Relaxed point defects in AgAu2Sc3O6 (C2/m)

Each is one defect in a periodic cell, named by the atoms that it adds and removes. Nearby atoms may have rearranged, and its site needn't be the most stable one. Unless it was free, the lattice is the bulk crystal's, which may come from another functional.

One O vacancy (Ag5Au10O29Sc15, charge +2), loosely relaxed in r2SCAN:
59
Lattice="-7.4363 0 6.139 0 9.659 0 -6.5124 4.8295 -6.1441" pbc="T T T"
Ag -6.479 4.867 -6.044
O -6.546 7.962 -4.111
O -6.546 11.36 -4.108
Sc -7.441 9.659 -3.212
Sc -4.638 8.071 -3.11
Sc -4.639 11.245 -3.099
Sc -4.469 4.828 -2.89
Sc -7.531 6.585 -2.853
Sc -7.532 12.73 -2.853
O -8.29 4.829 -2.168
O -5.627 9.655 -2.16
O -5.601 3.264 -2.095
O -2.704 4.824 -2.061
O -11.135 6.434 -2.053
O -5.602 6.393 -2.099
O -11.193 9.655 -2.107
O -11.137 12.884 -2.054
O -2.798 8.02 -2.035
O -8.418 8.141 -2.021
O -8.417 11.175 -2.018
O -2.794 11.293 -2.033
Ag -5.57 9.658 -0.056
Au -2.724 1.609 0.01
Au -0.006 3.113 -0.004
Au -5.603 3.236 -0.035
Ag -8.34 4.828 -0.034
Ag -2.755 4.834 0.006
Au -11.192 6.4 -0.009
Au -5.6 6.418 -0.038
Au -0.003 6.549 -0.004
Au -2.739 8.044 0.01
Au -8.395 8.067 0.009
Ag -11.168 9.657 -0.015
Au -8.394 11.241 0.011
Au -11.201 12.915 -0.007
O -5.606 3.209 2.001
O -11.185 3.261 2.04
O -11.181 6.395 2.039
O -5.604 6.444 2.001
O -8.38 8.049 2.028
O -5.525 9.659 2.046
O -8.377 11.264 2.03
O -2.73 1.643 2.051
O -8.349 4.829 2.073
O -2.804 4.83 2.065
O -2.731 8.013 2.053
O -11.141 9.662 2.078
Sc -9.255 3.213 3.014
Sc -3.776 3.254 3.026
Sc -9.254 6.443 3.025
Sc -3.779 6.402 3.032
Sc -6.496 8.092 3.045
Sc -3.701 9.658 3.005
Sc -6.497 1.563 3.05
Sc -6.526 4.828 3.089
Sc -9.288 9.657 3.112
O -7.433 9.655 4.029
O -7.426 3.179 4.101
O -7.423 6.478 4.102

One O vacancy (Ag5Au10O29Sc15, charge +1, atomic moments summing to 0.5 μB), relaxed in r2SCAN:
59
Lattice="-7.4363 0 6.139 0 9.659 0 -6.5124 4.8295 -6.1441" pbc="T T T"
Ag -6.499 4.844 -5.841
O -6.527 8.027 -4.116
O -6.527 11.294 -4.111
Sc -4.639 8.077 -3.097
Sc -7.442 9.659 -3.138
Sc -4.64 11.241 -3.091
Sc -4.535 4.83 -3.024
Sc -7.499 6.528 -2.995
Sc -7.501 12.787 -2.987
O -8.302 4.83 -2.191
O -5.604 3.267 -2.106
O -2.773 4.825 -2.106
O -11.131 6.439 -2.05
O -5.604 6.396 -2.109
O -11.193 9.659 -2.112
O -5.607 9.657 -2.121
O -11.132 12.877 -2.052
O -2.792 8.017 -2.038
O -8.383 8.07 -2.034
O -8.387 11.243 -2.033
O -2.789 11.298 -2.037
Ag -8.331 4.827 -0.055
Au -2.759 1.625 -0.002
Au -5.599 3.227 -0.041
Ag -2.777 4.827 -0.013
Au -11.169 6.426 -0.013
Au -5.602 6.424 -0.043
Au -2.759 8.03 -0.002
Au -8.373 8.051 0.009
Ag -11.155 9.66 -0.007
Ag -5.584 9.657 -0.017
Au -8.373 11.262 0.008
Au -11.177 12.89 -0.014
O -2.783 1.647 2.033
O -11.159 3.218 2.024
O -5.601 3.195 2.007
O -11.155 6.439 2.027
O -5.602 6.461 2.004
O -2.78 8.013 2.034
O -8.366 8.057 2.042
O -8.364 11.257 2.04
O -8.354 4.83 2.06
O -2.789 4.829 2.076
O -11.128 9.661 2.096
O -5.56 9.659 2.087
Sc -9.267 3.221 3.019
Sc -3.761 3.253 3.039
Sc -9.265 6.435 3.028
Sc -3.764 6.405 3.035
Sc -3.712 9.659 3.012
Sc -6.51 1.562 3.109
Sc -6.519 4.828 3.055
Sc -6.51 8.095 3.107
Sc -9.274 9.658 3.139
O -7.434 3.206 4.095
O -7.43 6.45 4.099
O -7.441 9.658 4.119
Au -7.442 3.172 6.131
Au -7.433 6.486 6.134

One Ag vacancy (Ag4Au10O30Sc15, charge -1), loosely relaxed in r2SCAN:
59
Lattice="-7.4363 0 6.139 0 9.659 0 -6.5124 4.8295 -6.1441" pbc="T T T"
O -6.495 4.827 -4.063
O -6.516 8.054 -4.112
O -6.513 11.26 -4.11
Sc -4.694 4.827 -3.13
Sc -7.419 6.382 -3.142
Sc -4.647 8.075 -3.086
Sc -4.648 11.239 -3.078
Sc -7.421 12.932 -3.144
Sc -7.444 9.657 -3.045
O -8.391 4.826 -2.119
O -2.824 4.826 -2.105
O -5.572 6.462 -2.05
O -11.18 9.656 -2.105
O -5.588 9.655 -2.089
O -5.575 3.195 -2.049
O -11.142 6.452 -2.034
O -8.361 8.023 -2.043
O -2.794 8.028 -2.033
O -8.362 11.29 -2.042
O -2.79 11.288 -2.034
O -11.143 12.863 -2.035
Au -2.797 1.625 -0.004
Au -5.585 3.196 -0.007
Au -0.008 3.217 -0.002
Ag -8.374 4.825 -0.02
Ag -2.792 4.824 -0.005
Au -11.146 6.456 -0.004
Au -5.583 6.455 -0.007
Au -8.372 8.025 0.001
Au -2.805 8.024 -0.002
Ag -11.161 9.657 -0.001
Ag -5.577 9.655 0.012
Au -13.946 11.263 -0.006
Au -8.368 11.283 0.001
Au -11.154 12.853 -0.003
O -2.807 1.623 2.028
O -11.162 3.198 2.027
O -5.59 3.194 2.036
O -11.158 6.457 2.027
O -5.591 6.462 2.037
O -8.379 8.023 2.044
O -2.81 8.033 2.029
O -8.377 11.289 2.043
O -8.364 4.83 2.082
O -2.772 4.828 2.099
O -11.128 9.659 2.099
O -5.561 9.659 2.11
Sc -6.507 4.827 3.038
Sc -6.53 1.552 3.137
Sc -9.304 3.247 3.072
Sc -3.719 3.236 3.069
Sc -9.305 6.41 3.079
Sc -3.72 6.418 3.07
Sc -6.531 8.104 3.136
Sc -9.258 9.657 3.126
Sc -3.721 9.658 3.069
O -7.438 3.224 4.102
O -7.435 6.432 4.104
O -7.457 9.658 4.057

One Sc vacancy (Ag5Au10O30Sc14, charge -3), relaxed in r2SCAN:
59
Lattice="-7.4363 0 6.139 0 9.659 0 -6.5124 4.8295 -6.1441" pbc="T T T"
Ag -6.516 4.829 -6.118
O -6.399 7.831 -4.194
O -6.388 11.496 -4.199
O -6.495 4.83 -4.026
Sc -10.209 4.829 -3.055
Sc -4.672 4.825 -3.095
Sc -7.44 6.487 -3.074
Sc -10.143 8.113 -3.082
Sc -4.738 8.114 -3.078
Sc -10.144 11.2 -3.073
Sc -4.738 11.201 -3.071
Sc -7.442 12.827 -3.076
O -8.387 4.825 -2.125
O -2.786 4.827 -2.104
O -2.768 8.015 -2.05
O -11.192 9.655 -2.083
O -2.765 11.3 -2.05
O -5.561 3.217 -2.017
O -11.181 6.429 -2.045
O -5.56 6.437 -2.018
O -8.496 7.817 -1.952
O -5.376 9.657 -2.009
O -8.483 11.482 -1.957
O -11.178 12.883 -2.047
Au -2.787 1.626 -0.019
Au -5.582 3.202 0.012
Ag -8.366 4.827 -0.034
Ag -2.784 4.838 -0.022
Au -11.158 6.429 -0.006
Au -5.578 6.453 0.01
Au -13.909 7.98 -0.035
Au -8.409 7.974 0.026
Au -2.791 8.035 -0.018
Ag -5.584 9.649 0.015
Ag -11.158 9.656 -0.006
Au -8.408 11.332 0.023
Au -11.159 12.884 -0.007
O -2.81 1.608 2.01
O -11.137 3.225 2.032
O -5.604 3.183 2.043
O -2.991 4.828 2.001
O -11.14 6.431 2.035
O -5.601 6.469 2.043
O -2.81 8.045 2.011
O -8.349 4.828 2.069
O -8.369 8.059 2.06
O -11.127 9.658 2.071
O -5.583 9.657 2.098
O -8.369 11.255 2.059
Sc -9.306 3.237 3.048
Sc -6.484 4.827 3.037
Sc -9.307 6.418 3.05
Sc -6.5 1.588 3.084
Sc -6.5 8.066 3.082
Sc -9.323 9.657 3.096
O -7.438 3.229 4.074
O -7.437 6.425 4.072
O -7.458 9.656 4.063
Au -7.398 6.51 6.106

One Au vacancy (Ag5Au9O30Sc15, charge -1), loosely relaxed in r2SCAN:
59
Lattice="-7.4363 0 6.139 0 9.659 0 -6.5124 4.8295 -6.1441" pbc="T T T"
O -6.493 4.82 -4.055
O -6.514 11.289 -4.116
O -6.523 8.037 -4.044
Sc -4.639 4.821 -3.088
Sc -7.412 6.455 -3.123
Sc -4.714 8.071 -3.121
Sc -7.413 9.616 -3.123
Sc -10.229 11.237 -3.074
Sc -4.641 11.252 -3.091
Sc -7.443 12.9 -3.054
O -8.383 4.833 -2.104
O -2.803 4.829 -2.091
O -11.169 9.656 -2.094
O -5.581 9.692 -2.094
O -5.566 3.207 -2.045
O -5.559 6.417 -2.033
O -11.148 6.451 -2.035
O -8.389 8.034 -2.034
O -2.805 8.034 -2.036
O -8.362 11.275 -2.042
O -2.787 11.279 -2.034
O -11.156 12.866 -2.047
Au -2.781 1.619 -0.004
Au -5.566 3.207 -0.006
Ag -8.371 4.846 -0.01
Ag -2.845 4.859 -0.003
Au -5.569 6.439 0.002
Au -11.169 6.451 -0.005
Au -8.388 8.032 -0.001
Au -2.792 8.036 0
Ag 0 9.586 0.001
Ag -11.08 9.7 -0.005
Ag -5.581 9.668 -0.001
Au -8.369 11.267 -0.005
Au -11.155 12.867 -0.008
O -2.799 1.619 2.028
O -11.145 3.208 2.026
O -5.56 3.205 2.026
O -11.164 6.447 2.025
O -5.584 6.446 2.039
O -8.384 8.039 2.037
O -2.794 8.037 2.039
O -8.389 11.246 2.031
O -2.78 4.828 2.086
O -8.365 4.862 2.082
O -11.144 9.657 2.085
O -5.565 9.664 2.093
Sc -6.505 8.074 3.043
Sc -3.719 0.008 3.069
Sc -6.534 1.623 3.116
Sc -9.236 3.243 3.107
Sc -3.718 3.242 3.066
Sc -6.536 4.784 3.118
Sc -9.308 6.42 3.077
Sc -9.31 9.649 3.089
O -7.429 3.205 4.034
O -7.435 6.46 4.106
O -7.454 9.647 4.052
Au -7.435 6.448 6.137

One interstitial O atom (Ag5Au10O31Sc15, charge -2), loosely relaxed in r2SCAN:
61
Lattice="-7.4363 0 6.139 0 9.659 0 -6.5124 4.8295 -6.1441" pbc="T T T"
O -6.513 4.829 -4.092
O -6.501 8.054 -4.101
O -6.499 11.26 -4.099
Sc -4.668 4.828 -3.133
Sc -7.428 6.423 -3.091
Sc -7.429 12.892 -3.101
Sc -4.605 8.082 -3.047
Sc -7.435 9.657 -3.044
Sc -4.606 11.233 -3.04
Sc -10.19 4.828 -2.781
O -5.576 3.197 -2.05
O -11.183 9.656 -2.105
O -5.594 9.656 -2.089
O -8.367 11.289 -2.051
O -8.254 4.826 -2.021
O -2.936 4.825 -1.978
O -11.199 6.486 -2.01
O -5.572 6.461 -2.05
O -8.365 8.026 -2.05
O -2.786 8.108 -2.004
O -2.782 11.201 -2.002
O -11.196 12.834 -2.009
Au -2.763 1.579 0.04
Au -5.584 3.212 -0.024
Au -11.211 6.449 0.029
Au -5.58 6.444 -0.023
Au -8.493 7.823 -0.025
Au -13.919 8.017 -0.003
Au -2.772 8.077 0.039
Ag -11.202 9.663 -0.025
Ag -5.403 9.665 0.006
Au -13.916 11.298 -0.001
Au -8.496 11.478 -0.028
Au -11.211 12.864 0.031
Ag -8.355 4.819 0.121
Ag -2.855 4.829 0.082
O -7.405 9.663 1.521
O -5.582 3.228 2.002
O -5.583 6.425 2.006
O -8.588 7.693 2.007
O -8.593 11.622 2.003
O -2.765 1.614 2.09
O -11.189 3.214 2.076
O -2.774 4.828 2.14
O -11.186 6.441 2.075
O -2.77 8.041 2.087
O -11.146 9.66 2.054
O -5.157 9.657 2.108
O -8.417 4.828 2.248
Sc -6.562 1.47 2.741
Sc -6.565 8.178 2.74
Sc -9.146 9.658 2.725
Sc -3.744 3.213 3.085
Sc -6.546 4.824 3.094
Sc -3.743 6.44 3.088
Sc -9.314 3.248 3.315
Sc -9.313 6.406 3.319
O -7.445 9.647 3.993
O -7.374 3.157 4.114
O -7.375 6.49 4.116
Ag -7.427 9.654 6.073

One interstitial O atom (Ag5Au10O31Sc15, charge -1, atomic moments summing to 0.9 μB), relaxed in r2SCAN:
61
Lattice="-7.4363 0 6.139 0 9.659 0 -6.5124 4.8295 -6.1441" pbc="T T T"
Au -6.537 11.258 -6.106
O -6.519 4.82 -4.07
O -6.55 8.022 -4.123
O -6.538 11.259 -4.07
Sc -4.677 4.815 -3.053
Sc -7.452 6.4 -3.078
Sc -4.677 8.051 -3.088
Sc -7.449 12.888 -3.059
Sc -10.258 8.048 -2.993
Sc -7.455 9.644 -3.007
Sc -4.675 11.222 -3.033
Sc -10.242 4.805 -2.918
O -2.841 4.855 -2.058
O -11.225 6.437 -2.064
O -5.599 9.608 -2.112
O -5.585 3.216 -2.049
O -8.341 4.81 -2.04
O -5.597 6.444 -2.033
O -8.355 8.01 -1.997
O -2.809 7.991 -2.013
O -11.174 9.662 -2.041
O -8.411 11.284 -2.021
O -11.151 12.793 -1.955
O -2.853 11.242 -1.938
Au -5.474 3.389 -0.015
Ag -2.828 4.821 0.044
Au -11.211 6.429 -0.03
Au -5.604 6.411 0.022
Au -8.385 7.996 0.039
Au -2.755 7.987 0.032
Ag -5.302 9.299 0.01
Ag -11.179 9.643 0.04
Au -8.679 11.346 0.025
Au -2.829 1.588 0.086
Ag -8.339 4.811 0.056
Au -11.175 12.822 0.069
O -6.668 10.94 0.583
O -5.509 3.32 2.043
O -11.181 6.426 2.016
O -2.819 1.588 2.113
O -11.185 3.196 2.098
O -2.77 4.796 2.141
O -5.615 6.419 2.072
O -8.389 8.021 2.07
O -2.788 8.029 2.071
O -11.159 9.639 2.123
O -8.658 11.302 2.08
O -8.375 4.788 2.15
O -5.429 9.457 2.175
Sc -6.549 1.523 2.628
Sc -3.732 6.393 3.05
Sc -6.516 4.785 3.136
Sc -9.314 6.398 3.052
Sc -6.51 8.046 3.143
Sc -9.325 9.642 3.146
Sc -9.325 3.224 3.219
O -7.442 9.695 3.971
O -7.413 3.124 4.066
O -7.466 6.419 4.147
Ag -7.397 0.052 6.09
Au -7.448 3.163 6.109

One interstitial Ag atom (Ag6Au10O30Sc15, charge +1), loosely relaxed in r2SCAN:
61
Lattice="-7.4363 0 6.139 0 9.659 0 -6.5124 4.8295 -6.1441" pbc="T T T"
Ag -6.51 4.826 -6.128
Au -6.504 8.061 -6.127
Au -6.5 11.247 -6.128
O -6.554 8.047 -4.087
O -6.552 11.267 -4.089
O -6.521 4.829 -4.027
Sc -4.69 8.062 -3.092
Sc -4.689 11.255 -3.09
Sc -7.462 12.901 -3.054
Sc -4.685 4.826 -3.035
Sc -7.463 6.413 -3.046
Sc -7.483 9.658 -3.028
O -8.423 4.826 -2.093
O -2.837 4.825 -2.073
O -11.213 9.656 -2.099
O -5.645 9.657 -2.086
O -5.597 3.188 -2.019
O -11.176 6.437 -2.037
O -5.596 6.469 -2.018
O -8.442 8.005 -2.02
O -2.788 8.005 -2.017
O -8.434 11.309 -2.02
O -2.778 11.314 -2.017
O -11.176 12.878 -2.036
Ag -4.383 9.692 -0.29
Au -2.57 1.862 0.018
Au -5.616 3.159 0.009
Ag -8.426 4.824 -0.002
Ag -2.8 4.831 0.017
Au -11.233 6.419 0.002
Au -5.61 6.495 0.01
Au -8.64 7.803 0.001
Au -2.601 7.814 0.019
Ag -11.225 9.654 0.004
Au -8.613 11.491 -0.001
Au -11.226 12.889 0.003
Ag -6.834 9.615 0.302
O -2.78 1.653 2.036
O -11.206 3.218 2.039
O -5.625 3.183 2.036
O -11.209 6.436 2.041
O -5.624 6.471 2.039
O -8.441 8.002 2.038
O -2.787 8.004 2.038
O -8.431 11.306 2.036
O -8.383 4.83 2.089
O -2.799 4.83 2.108
O -11.166 9.66 2.113
O -5.579 9.657 2.106
Sc -3.739 9.657 3.043
Sc -6.528 1.591 3.115
Sc -3.759 3.243 3.064
Sc -9.327 3.253 3.074
Sc -6.536 4.827 3.053
Sc -9.33 6.401 3.085
Sc -3.759 6.412 3.072
Sc -6.529 8.062 3.116
Sc -9.328 9.656 3.076
O -7.495 9.654 4.048
O -7.446 3.22 4.117
O -7.448 6.435 4.118

One interstitial Sc atom (Ag5Au10O30Sc16, charge +3), loosely relaxed in r2SCAN:
61
Lattice="-7.4363 0 6.139 0 9.659 0 -6.5124 4.8295 -6.1441" pbc="T T T"
Ag -6.504 4.83 -6.087
O -6.527 8.051 -4.121
O -6.525 11.264 -4.122
O -6.471 4.828 -4.02
Sc -7.436 6.418 -3.107
Sc -4.687 8.067 -3.102
Sc -7.461 9.659 -3.098
Sc -4.686 11.249 -3.1
Sc -7.436 12.897 -3.11
Sc -4.668 4.825 -2.986
O -8.404 4.826 -2.138
O -2.759 4.823 -2.145
O -8.424 8.011 -2.1
O -11.201 9.658 -2.145
O -5.646 9.656 -2.076
O -8.426 11.308 -2.101
O -2.773 11.349 -2.051
O -5.597 3.179 -2.009
O -11.098 6.431 -2.02
O -5.596 6.477 -2.009
O -2.776 7.965 -2.05
O -11.099 12.885 -2.023
Ag -8.331 4.824 -0.065
Ag -2.739 4.828 -0.052
Au -8.635 7.739 -0.111
Ag -4.773 9.676 -0.105
Au -8.616 11.56 -0.113
Au -2.667 1.746 -0.019
Au -5.627 3.115 0.022
Au -0.014 3.241 -0.005
Au -11.206 6.409 0.013
Au -0.004 6.411 -0.004
Au -5.624 6.545 0.021
Au -2.662 7.901 -0.018
Ag -11.191 9.655 -0.013
Au -11.199 12.89 0.01
Sc -7.276 9.651 0.936
O -2.794 1.614 1.996
O -11.201 3.217 2.03
O -8.362 4.828 2.009
O -2.791 4.83 2.037
O -11.2 6.436 2.034
O -2.797 8.044 1.995
O -8.294 8.171 1.968
O -8.287 11.142 1.964
O -5.655 3.118 2.059
O -5.658 6.54 2.06
O -11.113 9.659 2.122
O -5.683 9.66 2.078
Sc -9.32 3.257 2.978
Sc -3.737 3.254 2.983
Sc -6.515 4.827 2.996
Sc -9.321 6.391 2.989
Sc -3.738 6.404 2.983
Sc -3.691 9.659 3.031
Sc -9.387 9.656 3.275
Sc -6.475 1.661 3.382
Sc -6.477 7.993 3.385
O -7.496 3.264 4.097
O -7.494 6.388 4.101
O -7.473 9.657 4.11

One interstitial Sc atom (Ag5Au10O30Sc16, charge +2, atomic moments summing to 0.8 μB), loosely relaxed in r2SCAN:
61
Lattice="-7.4363 0 6.139 0 9.659 0 -6.5124 4.8295 -6.1441" pbc="T T T"
Ag -6.481 4.921 -6.028
O -6.495 8.058 -4.15
O -6.501 11.328 -4.141
O -6.47 4.875 -3.983
Sc -7.449 9.692 -3.166
Sc -7.445 6.469 -3.055
Sc -4.679 8.089 -3.092
Sc -4.661 11.262 -3.126
Sc -7.437 12.933 -3.118
Sc -4.661 4.856 -2.961
O -2.74 4.853 -2.172
O -8.365 8.143 -2.207
O -8.425 4.831 -2.143
O -11.147 6.435 -2.068
O -11.179 9.679 -2.128
O -5.633 9.692 -2.113
O -8.412 11.33 -2.12
O -5.587 3.193 -2.03
O -5.604 6.511 -1.974
O -2.808 7.931 -2.045
O -2.78 11.378 -2.028
O -11.063 12.911 -2.007
Au -8.766 7.333 -0.223
Ag -8.287 4.638 -0.066
Ag -2.743 4.872 -0.084
Ag -4.877 9.762 -0.096
Au -8.52 11.403 -0.119
Au -2.686 1.759 -0.001
Au -5.593 3.176 -0.006
Au -11.316 6.401 -0.015
Au -0.015 6.418 -0.011
Au -2.743 7.939 -0.025
Ag -11.085 9.601 0.006
Au -11.139 12.892 0.021
Au -5.693 6.611 0.063
Sc -7.4 9.297 0.93
O -8.286 11.027 1.926
O -2.798 1.629 2.011
O -11.182 3.241 2.036
O -5.612 3.18 2.021
O -8.331 4.775 2.012
O -2.816 4.886 1.997
O -11.251 6.441 2.023
O -2.804 8.064 1.987
O -5.734 9.598 2.036
O -5.683 6.574 2.106
O -11.063 9.663 2.145
O -8.242 8.199 2.292
Sc -9.303 6.424 2.846
Sc -9.314 3.268 3.009
Sc -3.707 3.291 3.004
Sc -6.504 4.832 3.022
Sc -3.746 6.436 2.984
Sc -3.713 9.671 3.006
Sc -6.485 1.644 3.207
Sc -9.356 9.643 3.378
Sc -6.506 8.009 3.522
O -7.47 3.226 4.067
O -7.515 6.341 4.114
O -7.423 9.751 4.204
Au -7.429 3.232 6.108

One interstitial Au atom (Ag5Au11O30Sc15, charge +3), loosely relaxed in r2SCAN:
61
Lattice="-7.4363 0 6.139 0 9.659 0 -6.5124 4.8295 -6.1441" pbc="T T T"
O -6.487 8.021 -4.132
O -6.591 11.302 -4.107
O -6.471 4.78 -4.042
Sc -7.423 6.374 -3.137
Sc -7.424 9.633 -3.07
Sc -10.212 11.21 -3.073
Sc -4.663 11.237 -3.077
Sc -10.216 14.471 -3.081
Sc -4.643 4.799 -3.042
Sc -10.209 8.049 -2.994
Sc -4.656 8.051 -3.039
Sc -7.448 12.889 -3.015
O -8.38 4.826 -2.09
O -2.797 4.801 -2.068
O -11.2 9.642 -2.098
O -5.582 9.656 -2.093
O -5.57 3.168 -2.006
O -11.141 6.418 -1.992
O -5.552 6.426 -2.013
O -8.243 7.958 -2.016
O -2.78 8.014 -2.036
O -8.364 11.242 -1.989
O -2.791 11.237 -2.02
O -11.112 12.846 -2
Ag -12.167 10.265 -0.174
Au -2.789 1.615 0.01
Au -5.578 3.148 0.018
Ag -8.369 4.728 -0.008
Ag -2.827 4.74 0.028
Ag -13.924 4.859 0.014
Au -11.152 6.416 0.024
Au -5.5 6.424 0.007
Au -0.39 6.653 0.022
Au -7.926 7.753 -0.01
Au -2.843 8.029 0.003
Ag -5.516 9.703 0.01
Au -8.362 11.25 0.028
Au -11.126 12.908 0.017
Au -10.048 8.987 0.278
O -2.797 1.624 2.036
O -11.161 3.195 2.035
O -5.554 3.173 2.041
O -11.167 6.426 2.036
O -5.557 6.436 2.033
O -8.227 7.918 2.019
O -2.802 8.014 2.029
O -8.364 11.253 2.044
O -8.359 4.782 2.08
O -2.76 4.777 2.128
O -5.552 9.635 2.108
O -11.152 9.651 2.071
Sc -6.503 4.79 3.007
Sc -6.489 1.56 3.076
Sc -9.294 3.219 3.101
Sc -9.286 6.371 3.065
Sc -6.472 8.052 3.125
Sc -9.276 9.645 3.131
O -7.421 3.186 4.111
O -7.491 6.453 4.146
O -7.447 9.644 4.069
Au -7.434 3.174 6.132

One interstitial Au atom (Ag5Au11O30Sc15, charge +1), loosely relaxed in r2SCAN:
61
Lattice="-7.4363 0 6.139 0 9.659 0 -6.5124 4.8295 -6.1441" pbc="T T T"
Au -6.504 8.066 -6.127
Au -6.509 11.261 -6.129
O -6.564 8.046 -4.091
O -6.563 11.267 -4.093
O -6.52 4.827 -4.04
Sc -7.454 6.414 -3.054
Sc -4.686 8.064 -3.125
Sc -4.685 11.251 -3.124
Sc -7.454 12.898 -3.063
Sc -10.225 4.826 -3.048
Sc -4.688 4.827 -3.04
Sc -7.477 9.657 -2.99
O -8.396 4.825 -2.072
O -2.854 4.822 -2.052
O -11.209 9.655 -2.112
O -5.615 9.657 -2.144
O -5.591 3.18 -2.034
O -11.182 6.447 -2.036
O -5.59 6.474 -2.031
O -8.446 7.995 -2.016
O -2.799 8.017 -2.011
O -8.434 11.315 -2.017
O -2.786 11.302 -2.013
O -11.186 12.868 -2.036
Ag -4.433 9.707 -0.311
Au -2.576 1.835 0.023
Au -5.606 3.164 -0.004
Ag -8.42 4.822 0.019
Ag -2.807 4.833 0.032
Au -11.218 6.429 0.001
Au -5.605 6.489 -0.001
Au -8.656 7.806 -0.002
Au -2.618 7.846 0.025
Ag -11.229 9.658 -0.017
Au -8.605 11.482 0.002
Au -11.216 12.887 0.001
Ag -13.941 14.485 -0.008
Au -6.863 9.596 0.471
O -2.775 1.639 2.043
O -11.195 3.228 2.036
O -5.624 3.187 2.028
O -11.199 6.424 2.038
O -5.621 6.465 2.031
O -8.488 7.963 2.045
O -2.786 8.017 2.046
O -8.465 11.339 2.048
O -8.391 4.829 2.108
O -2.786 4.831 2.117
O -11.149 9.659 2.082
O -5.521 9.667 2.124
Sc -3.755 3.242 3.047
Sc -6.534 4.828 3.045
Sc -6.537 1.603 3.098
Sc -9.333 3.257 3.107
Sc -9.338 6.394 3.121
Sc -3.754 6.413 3.063
Sc -6.537 8.051 3.091
Sc -9.335 9.656 3.073
O -7.487 9.651 4.02
O -7.436 3.219 4.119
O -7.439 6.442 4.118

One interstitial Au atom (Ag5Au11O30Sc15, charge +2, atomic moments summing to 1 μB), loosely relaxed in r2SCAN:
61
Lattice="-7.4363 0 6.139 0 9.659 0 -6.5124 4.8295 -6.1441" pbc="T T T"
Ag -6.501 4.849 -6.127
O -6.487 8.022 -4.125
O -6.585 11.299 -4.093
O -6.474 4.781 -4.042
Sc -7.423 6.379 -3.138
Sc -7.425 9.635 -3.069
Sc -10.211 11.212 -3.079
Sc -4.666 11.242 -3.067
Sc -10.216 14.471 -3.082
Sc -4.642 4.799 -3.044
Sc -10.207 8.048 -2.992
Sc -4.655 8.048 -3.036
Sc -7.447 12.887 -3.016
O -8.378 4.827 -2.093
O -2.795 4.801 -2.071
O -11.194 9.643 -2.112
O -5.586 9.652 -2.087
O -5.571 3.178 -2.009
O -11.143 6.414 -2.004
O -5.555 6.422 -2.019
O -8.249 7.962 -2.023
O -2.778 8.02 -2.043
O -8.367 11.245 -2
O -2.789 11.239 -2.025
O -11.108 12.847 -2.006
Ag -12.165 10.278 -0.212
Au -2.789 1.61 0.009
Au -5.573 3.159 0.02
Ag -8.359 4.735 -0.008
Ag -2.817 4.742 0.025
Au -11.158 6.384 0.02
Au -5.488 6.404 0.007
Au -0.39 6.643 0.028
Au -7.907 7.75 -0.017
Au -2.856 8.051 0
Ag -5.524 9.696 0.014
Au -8.353 11.263 0.024
Au -11.122 12.91 0.019
Au -10.071 8.98 0.328
O -2.797 1.621 2.041
O -11.158 3.192 2.043
O -5.552 3.17 2.048
O -11.169 6.42 2.043
O -5.558 6.436 2.038
O -8.226 7.924 2.024
O -2.799 8.018 2.033
O -8.361 4.784 2.081
O -2.758 4.778 2.125
O -5.556 9.633 2.112
O -11.172 9.66 2.088
O -8.362 11.255 2.051
Sc -6.501 4.791 3.003
Sc -6.491 1.562 3.076
Sc -9.292 3.215 3.102
Sc -9.287 6.377 3.065
Sc -6.472 8.048 3.133
Sc -9.279 9.642 3.114
O -7.419 3.191 4.107
O -7.489 6.447 4.137
O -7.45 9.643 4.066
Au -7.435 3.171 6.133

O in place of one Ag atom (Ag4Au10O31Sc15, charge -1), loosely relaxed in r2SCAN:
60
Lattice="-7.4363 0 6.139 0 9.659 0 -6.5124 4.8295 -6.1441" pbc="T T T"
Au -6.528 8.055 -6.106
Au -6.519 11.254 -6.102
O -6.523 8.05 -4.078
O -6.519 11.262 -4.074
O -6.499 4.827 -4.042
Sc -4.699 4.826 -3.123
Sc -7.435 6.376 -3.13
Sc -7.436 12.936 -3.135
Sc -10.241 4.826 -3.044
Sc -4.683 8.059 -3.024
Sc -7.448 9.657 -3.006
Sc -4.681 11.254 -3.012
O -8.4 4.825 -2.101
O -2.829 4.823 -2.098
O -2.813 8.052 -2.058
O -11.172 9.656 -2.135
O -2.811 11.261 -2.055
O -5.592 3.21 -2.01
O -5.589 6.446 -2.012
O -11.04 6.513 -2.009
O -8.366 8.022 -2.034
O -5.598 9.654 -2.031
O -8.366 11.291 -2.036
O -11.039 12.8 -2.008
Au -2.805 1.603 -0.02
Au -5.606 3.182 0.038
Ag -8.374 4.826 0
Ag -2.782 4.825 -0.01
Au -11.073 6.509 0.028
Au -5.608 6.481 0.037
Au -8.351 8.036 0.014
Au -2.81 8.058 -0.022
Ag -11.207 9.665 -0.034
Au -8.352 11.291 0.012
Au -11.078 12.814 0.029
Ag -5.633 9.657 0.094
O -2.809 1.599 2.014
O -2.811 8.056 2.01
O -5.626 3.148 2.086
O -11.174 3.186 2.056
O -8.368 4.828 2.104
O -2.743 4.828 2.083
O -11.17 6.467 2.056
O -5.625 6.503 2.085
O -8.357 8.02 2.062
O -11.22 9.659 2.071
O -8.355 11.286 2.059
O -5.635 9.659 2.214
Sc -9.382 9.654 2.914
Sc -3.711 3.238 3.027
Sc -6.51 4.827 3.045
Sc -3.712 6.417 3.026
Sc -9.31 3.234 3.087
Sc -9.311 6.416 3.094
Sc -6.506 1.55 3.305
Sc -6.51 8.105 3.303
O -7.454 3.234 4.146
O -7.452 6.418 4.149
O -7.78 9.673 4.148
O -6.486 9.631 4.822
